Relaxed structures from a DFT study of an adlayer of Me-amd on Ni/Si-terminated NiSi(111)

They can include metastable forms and reference structures, such as a clean host or a free molecule. Learned potentials proposed many of the starting structures, and made any amorphous part.

A slab (C8H18N4Ni56Si64), relaxed in rev-vdW-DF2 with the first 68 atoms held:
150
Lattice="12.7812 0 0 -2.3901 12.0786 0 0 0 27.5" pbc="T T F"
Si 12.391 1.375 6
Si 5.402 4.395 6
Si 11.195 7.415 6
Si 4.207 10.434 6
Ni 7.761 0.351 6.214
Ni 0.773 3.371 6.214
Ni 6.566 6.391 6.214
Ni -0.422 9.41 6.214
Si 2.795 2.331 6.349
Si 8.588 5.351 6.349
Si 1.6 8.37 6.349
Si 7.393 11.39 6.349
Si 8.068 2.721 6.425
Si 1.08 5.741 6.425
Si 6.873 8.76 6.425
Si -0.115 11.78 6.425
Ni 10.09 1.681 6.56
Ni 3.102 4.701 6.56
Ni 8.895 7.721 6.56
Ni 1.907 10.74 6.56
Si 5.46 0.657 6.774
Si 11.253 3.677 6.774
Si 4.265 6.697 6.774
Si 10.058 9.716 6.774
Ni 4.741 2.824 7.511
Ni 10.534 5.844 7.511
Ni 3.546 8.863 7.511
Ni 9.339 11.883 7.511
Ni 1.213 1.257 7.78
Ni 7.007 4.277 7.78
Ni 0.018 7.296 7.78
Ni 5.811 10.316 7.78
Si 7.483 0.404 8.517
Si 0.494 3.424 8.517
Si 6.288 6.443 8.517
Si -0.701 9.463 8.517
Ni 8.646 2.4 8.731
Ni 1.658 5.42 8.731
Ni 7.451 8.439 8.731
Ni 0.463 11.459 8.731
Si 10.668 1.36 8.866
Si 3.16 1.75 8.942
Si 3.68 4.379 8.866
Si 8.953 4.77 8.942
Si 9.473 7.399 8.866
Si 1.965 7.789 8.942
Si 2.485 10.419 8.866
Si 7.758 10.809 8.942
Ni 5.182 0.71 9.077
Ni 10.975 3.73 9.077
Ni 3.987 6.749 9.077
Ni 9.78 9.769 9.077
Si 6.345 2.706 9.291
Si -0.643 5.725 9.291
Si 5.15 8.745 9.291
Si -1.838 11.765 9.291
Ni -0.167 1.853 10.028
Ni 5.627 4.873 10.028
Ni -1.362 7.892 10.028
Ni 4.432 10.912 10.028
Ni 9.087 0.286 10.296
Ni 2.099 3.305 10.296
Ni 7.892 6.325 10.296
Ni 0.903 9.345 10.296
Si 8.368 2.453 11.033
Si 1.38 5.472 11.033
Si 7.173 8.492 11.033
Si 0.185 11.512 11.033
Ni 9.532 4.465 11.246
Ni 2.537 7.46 11.224
Ni 8.327 10.476 11.228
Ni 3.739 1.443 11.259
Si 5.737 0.347 11.416
Si 11.513 3.389 11.402
Si 4.037 3.804 11.44
Si 4.536 6.407 11.409
Si 10.344 9.411 11.417
Si 11.016 0.77 11.453
Si 9.853 6.794 11.493
Si 2.855 9.805 11.508
Ni 6.045 2.727 11.572
Ni -0.908 5.747 11.605
Ni 4.888 8.758 11.591
Ni -2.131 11.778 11.566
Si 1.461 1.692 11.731
Si 7.267 4.714 11.743
Si 0.254 7.774 11.773
Si 6.03 10.796 11.77
Ni 7.667 0.893 12.529
Ni -0.499 9.946 12.547
Ni 0.641 3.873 12.572
Ni 6.456 6.889 12.573
Ni 2.937 5.334 12.833
Ni 8.731 8.349 12.821
Ni 9.939 2.311 12.855
Ni 1.773 11.373 12.854
Si 2.214 7.381 13.624
Si 7.959 10.392 13.613
Ni 11.472 0.387 13.671
Si 3.374 1.335 13.666
Ni 4.444 3.416 13.675
Si 9.2 4.376 13.659
Ni 10.373 6.436 13.742
Ni 3.443 9.446 13.729
Ni 1.052 1.451 13.868
Ni 6.851 4.517 13.877
Si 6.372 2.289 13.959
Si 11.898 2.663 13.986
Si -0.173 5.53 14.024
Si 4.898 5.696 14.004
Ni -0.123 7.758 13.952
Si 5.671 8.551 14.003
Si 10.666 8.825 14.018
Ni 5.649 10.782 13.957
Si -1.818 11.299 13.963
Si 3.69 11.884 14.045
Si 9.284 0.556 14.226
Si 2.226 3.575 14.202
Si 8.089 6.587 14.198
Si 1.196 9.58 14.208
N 11.937 3.422 15.57
N 4.959 6.525 15.556
C 0.156 4.519 15.714
N 7.366 7.003 15.731
C 6.013 7.576 15.697
N 1.528 3.98 15.754
H 3.205 5.614 16.241
H 10.353 2.299 16.34
C 10.873 3.249 16.542
H 10.113 4.055 16.487
C 3.874 6.439 16.525
H 3.263 7.362 16.55
H 2.895 2.796 16.822
H -1.114 5.893 16.819
H 8.823 5.99 16.838
H 4.814 9.032 16.779
C -0.118 5.433 16.904
H 0.623 6.246 16.904
C 5.775 8.509 16.88
H 6.568 9.271 16.891
C 1.919 3.279 16.977
C 7.859 6.492 17.005
H 1.188 2.494 17.246
H 7.162 5.756 17.446
H 4.254 6.245 17.541
H 11.264 3.206 17.569
H 8.027 7.302 17.734
H 2.02 3.974 17.828
H 5.784 7.98 17.847
H -0.058 4.906 17.869

A slab (C8H18N4Ni56Si64), relaxed in rev-vdW-DF2 with the first 68 atoms held:
150
Lattice="12.7812 0 0 -2.3901 12.0786 0 0 0 27.5" pbc="T T F"
Si 12.391 1.375 6
Si 5.402 4.395 6
Si 11.195 7.415 6
Si 4.207 10.434 6
Ni 7.761 0.351 6.214
Ni 0.773 3.371 6.214
Ni 6.566 6.391 6.214
Ni -0.422 9.41 6.214
Si 2.795 2.331 6.349
Si 8.588 5.351 6.349
Si 1.6 8.37 6.349
Si 7.393 11.39 6.349
Si 8.068 2.721 6.425
Si 1.08 5.741 6.425
Si 6.873 8.76 6.425
Si -0.115 11.78 6.425
Ni 10.09 1.681 6.56
Ni 3.102 4.701 6.56
Ni 8.895 7.721 6.56
Ni 1.907 10.74 6.56
Si 5.46 0.657 6.774
Si 11.253 3.677 6.774
Si 4.265 6.697 6.774
Si 10.058 9.716 6.774
Ni 4.741 2.824 7.511
Ni 10.534 5.844 7.511
Ni 3.546 8.863 7.511
Ni 9.339 11.883 7.511
Ni 1.213 1.257 7.78
Ni 7.007 4.277 7.78
Ni 0.018 7.296 7.78
Ni 5.811 10.316 7.78
Si 7.483 0.404 8.517
Si 0.494 3.424 8.517
Si 6.288 6.443 8.517
Si -0.701 9.463 8.517
Ni 8.646 2.4 8.731
Ni 1.658 5.42 8.731
Ni 7.451 8.439 8.731
Ni 0.463 11.459 8.731
Si 10.668 1.36 8.866
Si 3.16 1.75 8.942
Si 3.68 4.379 8.866
Si 8.953 4.77 8.942
Si 9.473 7.399 8.866
Si 1.965 7.789 8.942
Si 2.485 10.419 8.866
Si 7.758 10.809 8.942
Ni 5.182 0.71 9.077
Ni 10.975 3.73 9.077
Ni 3.987 6.749 9.077
Ni 9.78 9.769 9.077
Si 6.345 2.706 9.291
Si -0.643 5.725 9.291
Si 5.15 8.745 9.291
Si -1.838 11.765 9.291
Ni -0.167 1.853 10.028
Ni 5.627 4.873 10.028
Ni -1.362 7.892 10.028
Ni 4.432 10.912 10.028
Ni 9.087 0.286 10.296
Ni 2.099 3.305 10.296
Ni 7.892 6.325 10.296
Ni 0.903 9.345 10.296
Si 8.368 2.453 11.033
Si 1.38 5.472 11.033
Si 7.173 8.492 11.033
Si 0.185 11.512 11.033
Ni 3.722 1.417 11.216
Ni 2.546 7.469 11.249
Ni 8.358 10.506 11.24
Ni 9.494 4.471 11.286
Si 5.709 0.346 11.408
Si 11.508 3.387 11.421
Si 4.557 6.398 11.426
Si 9.83 6.833 11.445
Si 10.373 9.441 11.415
Si 11.024 0.795 11.487
Ni 6.026 2.715 11.515
Si 4.03 3.781 11.478
Si 2.84 9.818 11.502
Ni -0.938 5.764 11.579
Ni 4.885 8.772 11.581
Ni -2.129 11.814 11.594
Si 6.084 10.745 11.679
Si 1.449 1.723 11.791
Si 7.194 4.742 11.783
Si 0.244 7.766 11.787
Ni 0.686 3.889 12.526
Ni 7.608 0.884 12.606
Ni -0.477 9.954 12.563
Ni 6.46 6.968 12.652
Ni 2.909 5.283 12.834
Ni 8.764 8.398 12.821
Ni 9.905 2.328 12.871
Ni 1.815 11.365 12.942
Si 3.411 1.335 13.614
Si 2.213 7.336 13.631
Si 8.005 10.419 13.646
Ni 11.421 0.442 13.747
Ni 4.524 3.429 13.72
Si 9.126 4.398 13.675
Ni 10.287 6.476 13.662
Ni 3.367 9.404 13.736
Si 6.599 2.558 13.762
Ni 5.67 10.503 13.792
Si -0.552 5.338 13.931
Ni 1.026 1.574 13.975
Si 11.884 2.822 13.99
Ni 6.818 4.751 13.984
Si 4.806 5.807 13.983
Ni -0.142 7.615 13.981
Si 10.714 8.859 14.016
Si -1.788 11.389 13.965
Si 3.806 11.727 14.059
Si 9.143 0.461 14.196
Si 8.085 6.697 14.232
Si 5.301 8.261 14.185
Si 1.133 9.514 14.249
Si 2.277 3.48 14.261
N 6.286 0.283 15.821
N 8.6 0.842 15.922
N 7.93 7.158 16.01
N 5.826 8.241 16.015
H 1.978 11.557 16.05
H 9.643 5.976 16.241
H 10.646 1.041 16.305
H 3.84 8.852 16.266
C 7.349 0.833 16.439
C 5.018 0.201 16.561
H 4.492 1.172 16.569
C 6.957 7.864 16.62
C 9.696 1.353 16.763
H 9.697 2.456 16.803
C 9.067 6.702 16.829
C 4.77 8.837 16.853
H 9.753 7.53 17.073
H 5.001 9.883 17.121
H 2.785 11.931 17.592
H 9.652 0.942 17.782
C 7.132 1.496 17.776
H 6.116 1.897 17.847
H 8.725 6.212 17.753
H 4.6 8.243 17.762
H 7.831 2.328 17.912
C 7.167 8.247 18.065
H 8.228 8.412 18.275
H 6.625 9.165 18.311
H 7.279 0.791 18.612
H 6.81 7.454 18.743

A slab (C8H18N4Ni56Si64), relaxed in rev-vdW-DF2 with the first 68 atoms held:
150
Lattice="12.7812 0 0 -2.3901 12.0786 0 0 0 27.5" pbc="T T F"
Si 12.391 1.375 6
Si 5.402 4.395 6
Si 11.195 7.415 6
Si 4.207 10.434 6
Ni 7.761 0.351 6.214
Ni 0.773 3.371 6.214
Ni 6.566 6.391 6.214
Ni -0.422 9.41 6.214
Si 2.795 2.331 6.349
Si 8.588 5.351 6.349
Si 1.6 8.37 6.349
Si 7.393 11.39 6.349
Si 8.068 2.721 6.425
Si 1.08 5.741 6.425
Si 6.873 8.76 6.425
Si -0.115 11.78 6.425
Ni 10.09 1.681 6.56
Ni 3.102 4.701 6.56
Ni 8.895 7.721 6.56
Ni 1.907 10.74 6.56
Si 5.46 0.657 6.774
Si 11.253 3.677 6.774
Si 4.265 6.697 6.774
Si 10.058 9.716 6.774
Ni 4.741 2.824 7.511
Ni 10.534 5.844 7.511
Ni 3.546 8.863 7.511
Ni 9.339 11.883 7.511
Ni 1.213 1.257 7.78
Ni 7.007 4.277 7.78
Ni 0.018 7.296 7.78
Ni 5.811 10.316 7.78
Si 7.483 0.404 8.517
Si 0.494 3.424 8.517
Si 6.288 6.443 8.517
Si -0.701 9.463 8.517
Ni 8.646 2.4 8.731
Ni 1.658 5.42 8.731
Ni 7.451 8.439 8.731
Ni 0.463 11.459 8.731
Si 10.668 1.36 8.866
Si 3.16 1.75 8.942
Si 3.68 4.379 8.866
Si 8.953 4.77 8.942
Si 9.473 7.399 8.866
Si 1.965 7.789 8.942
Si 2.485 10.419 8.866
Si 7.758 10.809 8.942
Ni 5.182 0.71 9.077
Ni 10.975 3.73 9.077
Ni 3.987 6.749 9.077
Ni 9.78 9.769 9.077
Si 6.345 2.706 9.291
Si -0.643 5.725 9.291
Si 5.15 8.745 9.291
Si -1.838 11.765 9.291
Ni -0.167 1.853 10.028
Ni 5.627 4.873 10.028
Ni -1.362 7.892 10.028
Ni 4.432 10.912 10.028
Ni 9.087 0.286 10.296
Ni 2.099 3.305 10.296
Ni 7.892 6.325 10.296
Ni 0.903 9.345 10.296
Si 8.368 2.453 11.033
Si 1.38 5.472 11.033
Si 7.173 8.492 11.033
Si 0.185 11.512 11.033
Ni 3.739 1.45 11.233
Ni 9.518 4.446 11.222
Ni 8.337 10.477 11.216
Ni 2.533 7.497 11.291
Si 5.764 0.398 11.4
Si 11.511 3.383 11.407
Si 4.557 6.411 11.417
Si 10.373 9.424 11.428
Si 2.854 9.86 11.395
Si 11.017 0.769 11.47
Si 4.04 3.803 11.482
Si 9.842 6.789 11.501
Ni 6.05 2.747 11.557
Ni -0.912 5.737 11.59
Ni 4.879 8.781 11.566
Ni -2.122 11.79 11.578
Si 1.466 1.7 11.736
Si 7.239 4.751 11.807
Si 0.227 7.777 11.775
Si 6.044 10.799 11.788
Ni 0.648 3.884 12.581
Ni 6.509 6.937 12.557
Ni -0.482 9.983 12.614
Ni 7.586 0.904 12.739
Ni 2.925 5.36 12.829
Ni 8.767 8.358 12.84
Ni 1.783 11.416 12.771
Ni 9.924 2.306 12.863
Si 3.427 1.387 13.626
Si 9.241 4.393 13.62
Ni 3.348 9.414 13.564
Si 7.986 10.394 13.603
Ni 11.483 0.421 13.693
Ni 4.497 3.498 13.744
Ni 10.457 6.469 13.732
Si 2.154 7.399 13.669
Ni 1.086 1.517 13.882
Si 6.563 2.581 13.859
Si 5.298 8.382 13.937
Si 11.898 2.693 13.997
Ni 6.865 4.784 14.011
Si -0.131 5.577 14.008
Si 4.866 5.883 13.999
Ni -0.098 7.828 13.981
Si 10.684 8.875 14.026
Ni 5.631 10.645 13.964
Si -1.789 11.371 13.982
Si 3.575 11.656 14.122
Si 2.25 3.613 14.213
Si 8.213 6.592 14.238
Si 1.228 9.767 14.246
Si 9.303 0.464 14.271
N 11.948 3.486 15.569
C 0.177 4.576 15.708
N 1.548 4.044 15.754
N 3.063 11.915 15.896
N 1.201 10.433 15.971
H 7.31 0.76 16.173
H 10.308 2.426 16.306
H -0.211 8.935 16.342
C 10.859 3.355 16.523
H 10.134 4.192 16.46
C 1.983 11.396 16.505
C 6.341 0.701 16.69
H 5.941 1.725 16.783
H 2.984 2.982 16.842
H -1.083 5.976 16.793
C 0.154 9.852 16.828
C -0.097 5.498 16.893
H 0.666 6.291 16.901
H -0.711 10.53 16.938
C 2.001 3.451 17.007
H 1.303 2.67 17.366
H 11.233 3.291 17.557
H 6.527 0.277 17.686
H 2.122 4.209 17.799
H 0.547 9.584 17.819
H -0.061 4.971 17.86
C 1.612 11.921 17.87
H 4.371 0.862 18.013
H 0.523 11.936 17.992
H 2.03 11.293 18.673

A slab (C12H27N6Ni56Si64), relaxed in rev-vdW-DF2 with the first 68 atoms held:
165
Lattice="12.7812 0 0 -2.3901 12.0786 0 0 0 27.5" pbc="T T F"
Si 12.391 1.375 6
Si 5.402 4.395 6
Si 11.195 7.415 6
Si 4.207 10.434 6
Ni 7.761 0.351 6.214
Ni 0.773 3.371 6.214
Ni 6.566 6.391 6.214
Ni -0.422 9.41 6.214
Si 2.795 2.331 6.349
Si 8.588 5.351 6.349
Si 1.6 8.37 6.349
Si 7.393 11.39 6.349
Si 8.068 2.721 6.425
Si 1.08 5.741 6.425
Si 6.873 8.76 6.425
Si -0.115 11.78 6.425
Ni 10.09 1.681 6.56
Ni 3.102 4.701 6.56
Ni 8.895 7.721 6.56
Ni 1.907 10.74 6.56
Si 5.46 0.657 6.774
Si 11.253 3.677 6.774
Si 4.265 6.697 6.774
Si 10.058 9.716 6.774
Ni 4.741 2.824 7.511
Ni 10.534 5.844 7.511
Ni 3.546 8.863 7.511
Ni 9.339 11.883 7.511
Ni 1.213 1.257 7.78
Ni 7.007 4.277 7.78
Ni 0.018 7.296 7.78
Ni 5.811 10.316 7.78
Si 7.483 0.404 8.517
Si 0.494 3.424 8.517
Si 6.288 6.443 8.517
Si -0.701 9.463 8.517
Ni 8.646 2.4 8.731
Ni 1.658 5.42 8.731
Ni 7.451 8.439 8.731
Ni 0.463 11.459 8.731
Si 10.668 1.36 8.866
Si 3.16 1.75 8.942
Si 3.68 4.379 8.866
Si 8.953 4.77 8.942
Si 9.473 7.399 8.866
Si 1.965 7.789 8.942
Si 2.485 10.419 8.866
Si 7.758 10.809 8.942
Ni 5.182 0.71 9.077
Ni 10.975 3.73 9.077
Ni 3.987 6.749 9.077
Ni 9.78 9.769 9.077
Si 6.345 2.706 9.291
Si -0.643 5.725 9.291
Si 5.15 8.745 9.291
Si -1.838 11.765 9.291
Ni -0.167 1.853 10.028
Ni 5.627 4.873 10.028
Ni -1.362 7.892 10.028
Ni 4.432 10.912 10.028
Ni 9.087 0.286 10.296
Ni 2.099 3.305 10.296
Ni 7.892 6.325 10.296
Ni 0.903 9.345 10.296
Si 8.368 2.453 11.033
Si 1.38 5.472 11.033
Si 7.173 8.492 11.033
Si 0.185 11.512 11.033
Ni 2.534 7.462 11.212
Ni 8.344 10.511 11.245
Ni 3.705 1.441 11.258
Ni 9.5 4.46 11.27
Si 5.706 0.358 11.405
Si 11.533 3.401 11.41
Si 4.03 3.816 11.433
Si 4.571 6.433 11.385
Si 10.364 9.432 11.4
Si 11.019 0.807 11.457
Ni 6.013 2.72 11.504
Si 9.836 6.822 11.454
Si 2.818 9.838 11.512
Ni -2.156 11.794 11.543
Ni -0.926 5.763 11.59
Ni 4.866 8.79 11.609
Si 6.07 10.753 11.709
Si 0.244 7.772 11.793
Si 1.419 1.712 11.869
Si 7.204 4.74 11.868
Ni -0.472 9.962 12.527
Ni 7.617 0.888 12.604
Ni 0.692 3.913 12.607
Ni 6.502 6.936 12.596
Ni 2.94 5.364 12.808
Ni 8.775 8.409 12.813
Ni 9.901 2.321 12.855
Ni 1.801 11.422 12.953
Si 3.457 1.413 13.635
Si 2.201 7.418 13.587
Si 7.973 10.402 13.64
Ni 11.411 0.418 13.702
Si 6.646 2.613 13.708
Ni 4.554 3.481 13.653
Si 9.248 4.435 13.656
Ni 10.335 6.52 13.686
Ni 3.296 9.498 13.741
Ni 5.658 10.504 13.847
Si -1.763 11.432 13.848
Si 11.865 2.805 13.93
Si 4.885 5.842 13.901
Si -0.531 5.383 13.976
Ni -0.133 7.653 13.991
Si 5.153 8.299 14.025
Si 10.739 8.892 13.983
Si 3.809 11.794 14.073
Si 9.14 0.473 14.214
Ni 1.124 1.682 14.159
Si 2.342 3.667 14.234
Ni 6.941 4.821 14.187
Si 8.158 6.765 14.25
Si 1.083 9.576 14.287
N 6.309 0.275 15.867
N 8.607 0.89 15.939
H 2.884 5.892 15.904
N 2.026 3.989 15.999
N 7.835 7.141 16.002
H 9.105 8.801 16.015
H 1.962 11.621 15.98
H 10.617 1.413 16.156
N 1.234 1.833 16.16
N 6.741 5.12 16.154
H 5.969 3.2 16.381
C 7.394 0.728 16.519
H -0.922 11.865 16.497
C 5.064 0.074 16.626
C 2.275 5.298 16.599
C 8.312 8.365 16.637
C 7.089 6.257 16.716
H 7.508 9.118 16.726
C 9.694 1.456 16.753
C 1.527 2.97 16.752
H 1.336 5.855 16.766
H 12.631 0.391 16.862
C 0.923 0.641 16.931
H 4.602 1.038 16.902
C 5.977 4.15 16.929
H 9.505 2.517 16.992
H 4.921 4.455 17.048
H 2.835 11.539 17.524
H 2.826 5.218 17.55
H 8.743 8.163 17.63
H 9.859 0.887 17.681
H 6.414 3.983 17.928
H 1.212 0.716 17.991
C 7.284 1.048 17.989
C 6.673 6.636 18.115
H 7.858 1.947 18.241
C 1.316 3.223 18.224
H 6.412 7.701 18.157
H 6.25 1.212 18.3
H 0.843 4.204 18.365
H 5.804 6.057 18.442
H 7.693 0.216 18.587
H 0.668 2.468 18.676
H 2.271 3.239 18.774
H 7.49 6.466 18.836

A slab (C12H27N6Ni56Si64), relaxed in rev-vdW-DF2 with the first 68 atoms held:
165
Lattice="12.7812 0 0 -2.3901 12.0786 0 0 0 27.5" pbc="T T F"
Si 12.391 1.375 6
Si 5.402 4.395 6
Si 11.195 7.415 6
Si 4.207 10.434 6
Ni 7.761 0.351 6.214
Ni 0.773 3.371 6.214
Ni 6.566 6.391 6.214
Ni -0.422 9.41 6.214
Si 2.795 2.331 6.349
Si 8.588 5.351 6.349
Si 1.6 8.37 6.349
Si 7.393 11.39 6.349
Si 8.068 2.721 6.425
Si 1.08 5.741 6.425
Si 6.873 8.76 6.425
Si -0.115 11.78 6.425
Ni 10.09 1.681 6.56
Ni 3.102 4.701 6.56
Ni 8.895 7.721 6.56
Ni 1.907 10.74 6.56
Si 5.46 0.657 6.774
Si 11.253 3.677 6.774
Si 4.265 6.697 6.774
Si 10.058 9.716 6.774
Ni 4.741 2.824 7.511
Ni 10.534 5.844 7.511
Ni 3.546 8.863 7.511
Ni 9.339 11.883 7.511
Ni 1.213 1.257 7.78
Ni 7.007 4.277 7.78
Ni 0.018 7.296 7.78
Ni 5.811 10.316 7.78
Si 7.483 0.404 8.517
Si 0.494 3.424 8.517
Si 6.288 6.443 8.517
Si -0.701 9.463 8.517
Ni 8.646 2.4 8.731
Ni 1.658 5.42 8.731
Ni 7.451 8.439 8.731
Ni 0.463 11.459 8.731
Si 10.668 1.36 8.866
Si 3.16 1.75 8.942
Si 3.68 4.379 8.866
Si 8.953 4.77 8.942
Si 9.473 7.399 8.866
Si 1.965 7.789 8.942
Si 2.485 10.419 8.866
Si 7.758 10.809 8.942
Ni 5.182 0.71 9.077
Ni 10.975 3.73 9.077
Ni 3.987 6.749 9.077
Ni 9.78 9.769 9.077
Si 6.345 2.706 9.291
Si -0.643 5.725 9.291
Si 5.15 8.745 9.291
Si -1.838 11.765 9.291
Ni -0.167 1.853 10.028
Ni 5.627 4.873 10.028
Ni -1.362 7.892 10.028
Ni 4.432 10.912 10.028
Ni 9.087 0.286 10.296
Ni 2.099 3.305 10.296
Ni 7.892 6.325 10.296
Ni 0.903 9.345 10.296
Si 8.368 2.453 11.033
Si 1.38 5.472 11.033
Si 7.173 8.492 11.033
Si 0.185 11.512 11.033
Ni 3.738 1.447 11.241
Ni 8.334 10.476 11.216
Ni 9.529 4.466 11.25
Ni 2.534 7.494 11.288
Si 5.749 0.373 11.404
Si 11.512 3.386 11.407
Si 4.53 6.406 11.417
Si 10.373 9.428 11.428
Si 2.876 9.828 11.428
Si 11.015 0.772 11.47
Si 4.035 3.805 11.459
Si 9.85 6.802 11.495
Ni 6.04 2.728 11.554
Ni -0.915 5.743 11.605
Ni 4.906 8.756 11.575
Ni -2.121 11.787 11.579
Si 1.462 1.697 11.729
Si 7.262 4.717 11.743
Si 0.238 7.772 11.768
Si 6.04 10.81 11.769
Ni 0.646 3.878 12.581
Ni 6.458 6.906 12.573
Ni -0.475 9.965 12.618
Ni 7.606 0.914 12.655
Ni 8.732 8.374 12.82
Ni 1.785 11.378 12.781
Ni 9.934 2.323 12.865
Ni 2.929 5.332 12.851
Si 3.397 1.332 13.636
Ni 3.466 9.336 13.612
Si 7.952 10.421 13.591
Ni 11.479 0.413 13.692
Ni 4.467 3.424 13.706
Si 9.201 4.403 13.656
Ni 10.387 6.463 13.749
Si 2.154 7.365 13.672
Ni 1.07 1.478 13.871
Si 6.487 2.457 13.877
Ni 6.862 4.651 13.884
Ni 5.624 10.78 13.943
Si 11.901 2.681 13.998
Si -0.144 5.564 14.018
Si 4.872 5.731 14.029
Ni -0.112 7.8 13.959
Si 5.699 8.56 13.982
Si 10.667 8.847 14.001
Si -1.807 11.338 13.985
Si 2.235 3.578 14.214
Si 8.112 6.643 14.209
Si 1.287 9.694 14.228
Si 3.537 11.604 14.176
Si 9.295 0.544 14.264
N 11.949 3.455 15.579
N 4.958 6.562 15.589
C 0.167 4.55 15.715
N 7.365 7.037 15.745
C 6.014 7.615 15.698
N 1.541 4.011 15.769
N 1.2 10.311 15.973
N 3.011 11.842 15.95
H 7.238 0.716 16.25
H 3.198 5.68 16.291
H -0.167 8.76 16.282
H 10.366 2.336 16.351
C 10.881 3.291 16.546
H 10.117 4.094 16.478
C 3.855 6.529 16.535
H 3.23 7.446 16.488
C 1.94 11.287 16.54
H 4.818 9.095 16.748
C 6.266 0.634 16.76
H 2.891 2.814 16.834
H -1.098 5.94 16.807
H 6.574 9.341 16.844
C 0.158 9.678 16.797
H 5.847 1.649 16.861
C -0.107 5.471 16.902
H 8.768 5.953 16.856
H 0.648 6.272 16.904
C 5.782 8.577 16.86
H -0.732 10.323 16.903
C 1.905 3.283 16.981
C 7.813 6.476 17.012
H 1.176 2.481 17.213
H 7.084 5.744 17.411
H 11.266 3.261 17.578
H 4.212 6.406 17.572
H 6.45 0.203 17.755
H 7.98 7.258 17.774
H 5.799 8.074 17.84
H 0.541 9.401 17.79
H 1.981 3.954 17.854
H -0.059 4.947 17.871
C 1.534 11.775 17.908
H 0.443 11.762 18.01
H 4.266 0.723 18.076
H 1.953 11.142 18.707

A slab (C12H27N6Ni56Si64), relaxed in rev-vdW-DF2 with the first 68 atoms held:
165
Lattice="12.7812 0 0 -2.3901 12.0786 0 0 0 27.5" pbc="T T F"
Si 12.391 1.375 6
Si 5.402 4.395 6
Si 11.195 7.415 6
Si 4.207 10.434 6
Ni 7.761 0.351 6.214
Ni 0.773 3.371 6.214
Ni 6.566 6.391 6.214
Ni -0.422 9.41 6.214
Si 2.795 2.331 6.349
Si 8.588 5.351 6.349
Si 1.6 8.37 6.349
Si 7.393 11.39 6.349
Si 8.068 2.721 6.425
Si 1.08 5.741 6.425
Si 6.873 8.76 6.425
Si -0.115 11.78 6.425
Ni 10.09 1.681 6.56
Ni 3.102 4.701 6.56
Ni 8.895 7.721 6.56
Ni 1.907 10.74 6.56
Si 5.46 0.657 6.774
Si 11.253 3.677 6.774
Si 4.265 6.697 6.774
Si 10.058 9.716 6.774
Ni 4.741 2.824 7.511
Ni 10.534 5.844 7.511
Ni 3.546 8.863 7.511
Ni 9.339 11.883 7.511
Ni 1.213 1.257 7.78
Ni 7.007 4.277 7.78
Ni 0.018 7.296 7.78
Ni 5.811 10.316 7.78
Si 7.483 0.404 8.517
Si 0.494 3.424 8.517
Si 6.288 6.443 8.517
Si -0.701 9.463 8.517
Ni 8.646 2.4 8.731
Ni 1.658 5.42 8.731
Ni 7.451 8.439 8.731
Ni 0.463 11.459 8.731
Si 10.668 1.36 8.866
Si 3.16 1.75 8.942
Si 3.68 4.379 8.866
Si 8.953 4.77 8.942
Si 9.473 7.399 8.866
Si 1.965 7.789 8.942
Si 2.485 10.419 8.866
Si 7.758 10.809 8.942
Ni 5.182 0.71 9.077
Ni 10.975 3.73 9.077
Ni 3.987 6.749 9.077
Ni 9.78 9.769 9.077
Si 6.345 2.706 9.291
Si -0.643 5.725 9.291
Si 5.15 8.745 9.291
Si -1.838 11.765 9.291
Ni -0.167 1.853 10.028
Ni 5.627 4.873 10.028
Ni -1.362 7.892 10.028
Ni 4.432 10.912 10.028
Ni 9.087 0.286 10.296
Ni 2.099 3.305 10.296
Ni 7.892 6.325 10.296
Ni 0.903 9.345 10.296
Si 8.368 2.453 11.033
Si 1.38 5.472 11.033
Si 7.173 8.492 11.033
Si 0.185 11.512 11.033
Ni 3.734 1.419 11.211
Ni 9.5 4.464 11.261
Ni 2.521 7.481 11.261
Ni 8.312 10.505 11.254
Si 5.773 0.38 11.389
Si 11.539 3.395 11.402
Si 4.553 6.406 11.399
Si 9.823 6.843 11.429
Si 10.362 9.461 11.388
Si 2.845 9.851 11.428
Si 11.023 0.794 11.465
Ni 6.044 2.729 11.548
Si 4.026 3.794 11.47
Ni -0.957 5.752 11.538
Ni 4.85 8.762 11.551
Ni -2.123 11.816 11.592
Si 1.45 1.73 11.794
Si 7.204 4.74 11.879
Si 0.227 7.754 11.862
Si 6.016 10.781 11.873
Ni 0.721 3.907 12.519
Ni 7.7 0.923 12.603
Ni 6.491 6.95 12.604
Ni -0.48 9.968 12.593
Ni 9.955 2.388 12.838
Ni 2.927 5.354 12.84
Ni 8.747 8.414 12.811
Ni 1.76 11.421 12.804
Si 3.426 1.403 13.59
Si 9.227 4.447 13.64
Ni 10.342 6.521 13.637
Si 2.27 7.455 13.645
Ni 3.348 9.546 13.642
Si 8.045 10.492 13.627
Ni 11.529 0.498 13.695
Ni 4.515 3.503 13.685
Si -0.483 5.407 13.848
Si 6.487 2.445 13.884
Si 4.86 5.878 13.93
Si 5.312 8.483 13.879
Si 10.708 8.886 13.907
Si 3.697 11.919 13.907
Ni 1.077 1.627 13.993
Si 11.936 2.869 13.99
Si -1.722 11.434 13.976
Ni 6.903 4.771 14.185
Si 8.157 6.715 14.24
Ni -0.051 7.748 14.154
Si 1.157 9.723 14.237
Ni 5.726 10.804 14.174
Si 9.339 0.692 14.252
Si 2.292 3.559 14.299
H 1.899 11.863 15.938
N 9.025 1.036 16.008
H 10.271 2.715 15.996
N 7.876 7.078 16
H 9.193 8.703 15.976
N 0.827 10.07 15.991
N -0.152 7.991 16.145
N 6.746 5.073 16.167
N 5.596 11.062 16.165
H 6.004 3.144 16.477
H 5.075 9.066 16.493
C 9.518 2.254 16.65
H -0.151 5.962 16.636
H 11.024 6.698 16.601
C 8.418 8.28 16.631
C 1.192 11.346 16.602
C 8.327 0.12 16.732
C 7.134 6.198 16.727
C 0.174 9.123 16.725
H 0.317 12.008 16.725
H 8.714 2.996 16.796
H 7.649 9.06 16.767
C -0.707 6.877 16.896
H 3.809 10.208 16.949
C 5.966 4.13 16.961
H 4.899 4.418 17.006
C 4.903 10.051 16.952
H 10.005 2.036 17.613
H 8.89 8.052 17.601
H 1.686 11.206 17.577
H 6.354 4.028 17.989
H -0.647 7.007 17.986
H 5.259 10.012 17.995
C 6.764 6.552 18.147
C 7.951 0.461 18.152
C -0.151 9.456 18.159
H -0.503 10.493 18.228
H 7.799 1.541 18.263
H 6.765 7.636 18.299
H 5.764 6.173 18.388
H 4.635 12.032 18.444
H -0.935 8.807 18.559
H 0.737 9.366 18.806
H 8.743 0.162 18.86
H 7.473 6.109 18.866
